Relaxed surfaces of CoP (Pnma)

Miller indices refer to the conventional cell with roughly a = 5.0 Å, b = 3.3 Å, c = 5.5 Å. A slab's termination, or an adsorbate's site, needn't be the most stable one. Unless it was free, the lattice is the bulk crystal's, which may come from another functional.

A (011) slab with H added as an adsorbate (Co24HP24), relaxed in RPBE with the first 24 atoms held:
49
Lattice="5.0994 6.4768 0 -5.0994 6.4768 0 0 0 21.5667" pbc="T T F"
P -0.942 3.963 5.801
P -1.608 7.201 5.801
P 3.492 7.201 5.801
P -0.942 10.44 5.801
Co -0.028 2.053 6.739
Co -2.522 5.291 6.739
Co 2.578 5.291 6.739
Co -0.028 8.529 6.739
Co -0.069 5.868 6.921
Co -2.481 9.106 6.921
Co 2.619 9.106 6.921
Co -0.069 12.345 6.921
P 0.937 3.959 7.489
P -3.487 7.197 7.489
P 1.613 7.197 7.489
P 0.937 10.435 7.489
P -1.019 2.402 8.636
P -1.531 5.641 8.636
P 3.569 5.641 8.636
P -1.019 8.879 8.636
Co -0.03 0.566 9.48
Co -2.52 3.804 9.48
Co 2.58 3.804 9.48
Co -0.03 7.043 9.48
Co 0.026 4.242 9.587
Co -2.572 7.484 9.599
Co 2.519 7.487 9.594
Co 0.026 10.718 9.588
P 1.021 2.409 10.416
P -3.558 5.635 10.414
P 1.526 5.642 10.435
P 1.015 8.884 10.438
P -1.63 4.081 11.573
P -0.936 7.33 11.574
P 4.1 7.326 11.558
P -1.623 10.565 11.58
Co 0.055 5.407 12.146
Co 0.064 11.915 12.115
Co -2.622 8.663 12.159
Co 2.461 8.654 12.166
Co 0.02 2.746 12.31
Co -2.57 5.974 12.318
Co 2.503 5.984 12.344
Co 0.019 9.24 12.336
P -4.147 7.307 13.167
P 1.589 4.08 13.284
P 0.916 7.313 13.278
P 1.593 10.567 13.285
H 0.635 0.821 14.559

A (011) slab with H added as an adsorbate (Co24HP24), relaxed in RPBE with the first 24 atoms held:
49
Lattice="5.0994 6.4768 0 -5.0994 6.4768 0 0 0 21.5667" pbc="T T F"
P -0.942 3.963 5.801
P -1.608 7.201 5.801
P 3.492 7.201 5.801
P -0.942 10.44 5.801
Co -0.028 2.053 6.739
Co -2.522 5.291 6.739
Co 2.578 5.291 6.739
Co -0.028 8.529 6.739
Co -0.069 5.868 6.921
Co -2.481 9.106 6.921
Co 2.619 9.106 6.921
Co -0.069 12.345 6.921
P 0.937 3.959 7.489
P -3.487 7.197 7.489
P 1.613 7.197 7.489
P 0.937 10.435 7.489
P -1.019 2.402 8.636
P -1.531 5.641 8.636
P 3.569 5.641 8.636
P -1.019 8.879 8.636
Co -0.03 0.566 9.48
Co -2.52 3.804 9.48
Co 2.58 3.804 9.48
Co -0.03 7.043 9.48
Co 0.026 4.244 9.595
Co -2.581 7.479 9.593
Co 2.525 7.492 9.626
Co 0.031 10.716 9.598
P -3.569 5.639 10.434
P 1.53 5.639 10.439
P 1.007 8.879 10.437
P 1.013 2.4 10.454
P -1.596 4.089 11.531
P 4.164 7.285 11.535
P -0.928 7.318 11.594
P -1.614 10.536 11.587
Co 0.073 5.4 12.149
Co -2.639 8.632 12.166
Co 2.567 8.659 12.234
Co 0.065 11.866 12.154
Co -2.569 5.972 12.327
Co 2.523 5.962 12.336
Co 0.06 9.218 12.347
Co -0.01 2.701 12.414
P 1.592 4.06 13.288
P -4.15 7.258 13.292
P 0.952 7.297 13.287
P 1.592 10.589 13.299
H -1.428 2.406 13.405
